Relaxed structures: SnAsTe3

Sheets with different numbers of (0001) layers were taken from layered SnAsTe3, stacked as in the bulk. Indices refer to the conventional cell of the ordered crystal (R3m). Each sheet stands free in vacuum, and its atoms and in-plane lattice relaxed.

SnAsTe3 (R3m), relaxed in r2SCAN+rVV10:
{"group": "R3m", "cell": {"a": 4.125, "c": 30.496}, "sites": [["As", "3a", 0, 0, 0.2072], ["Sn", "3a", 0, 0, 0.0004], ["Te", "3a", 0, 0, 0.3896], ["Te", "3a", 0, 0, 0.6], ["Te", "3a", 0, 0, 0.8226]]}

SnAsTe3 (R3m), relaxed in rVV10:
{"group": "R3m", "cell": {"a": 4.253, "c": 30.057}, "sites": [["As", "3a", 0, 0, 0.2046], ["Sn", "3a", 0, 0, 0.0027], ["Te", "3a", 0, 0, 0.3941], ["Te", "3a", 0, 0, 0.5995], ["Te", "3a", 0, 0, 0.8188]]}

A sheet of SnAsTe3 (R3m), 1 layer, relaxed in r2SCAN+rVV10:
5
Lattice="4.1028 0 0 -2.0514 3.5531 0 0 0 20.2707" pbc="T T F"
Te 2.051 1.184 6.555
As 0 0 8.127
Te 0 2.369 9.932
Sn 2.051 1.184 11.994
Te 0 0 13.693

A sheet of SnAsTe3 (R3m), 1 layer, relaxed in rVV10:
5
Lattice="4.1927 0 0 -2.0963 3.631 0 0 0 20.2707" pbc="T T F"
Te 2.096 1.21 6.468
As 0 0 8.062
Te 0 2.421 9.918
Sn 2.096 1.21 12.061
Te 0 0 13.792

A sheet of SnAsTe3 (R3m), 2 layers, relaxed in r2SCAN+rVV10:
10
Lattice="4.1114 0 0 -2.0557 3.5606 0 0 0 30.2853" pbc="T T F"
Te 2.056 1.187 6.447
As 0 0 8.012
Te 0 2.374 9.821
Sn 2.056 1.187 11.882
Te 0 0 13.594
Te 0 2.374 16.677
As 2.056 1.187 18.251
Te 0 0 20.063
Sn 0 2.374 22.116
Te 2.056 1.187 23.811

A sheet of SnAsTe3 (R3m), 2 layers, relaxed in rVV10:
10
Lattice="4.2165 0 0 -2.1082 3.6516 0 0 0 30.2853" pbc="T T F"
Te 2.108 1.217 6.401
As 0 0 7.979
Te 0 2.434 9.836
Sn 2.108 1.217 11.964
Te 0 0 13.717
Te 0 2.434 16.573
As 2.108 1.217 18.163
Te 0 0 20.022
Sn 0 2.434 22.15
Te 2.108 1.217 23.87

A sheet of SnAsTe3 (R3m), 3 layers, relaxed in r2SCAN+rVV10:
15
Lattice="4.1148 0 0 -2.0574 3.5635 0 0 0 40.2999" pbc="T T F"
Te 2.057 1.188 6.35
As 0 0 7.913
Te 0 2.376 9.721
Sn 2.057 1.188 11.78
Te 0 0 13.491
Te 0 2.376 16.57
As 2.057 1.188 18.138
Te 0 0 19.959
Sn 0 2.376 22.005
Te 2.057 1.188 23.714
Te 0 0 26.793
As 0 2.376 28.365
Te 2.057 1.188 30.173
Sn 0 0 32.228
Te 0 2.376 33.92

A sheet of SnAsTe3 (R3m), 3 layers, relaxed in rVV10:
15
Lattice="4.2283 0 0 -2.1141 3.6618 0 0 0 40.2999" pbc="T T F"
Te 2.114 1.221 6.388
As 0 0 7.96
Te 0 2.441 9.813
Sn 2.114 1.221 11.936
Te 0 0 13.689
Te 0 2.441 16.501
As 2.114 1.221 18.081
Te 0 0 19.953
Sn 0 2.441 22.053
Te 2.114 1.221 23.8
Te 0 0 26.616
As 0 2.441 28.205
Te 2.114 1.221 30.05
Sn 0 0 32.181
Te 0 2.441 33.895
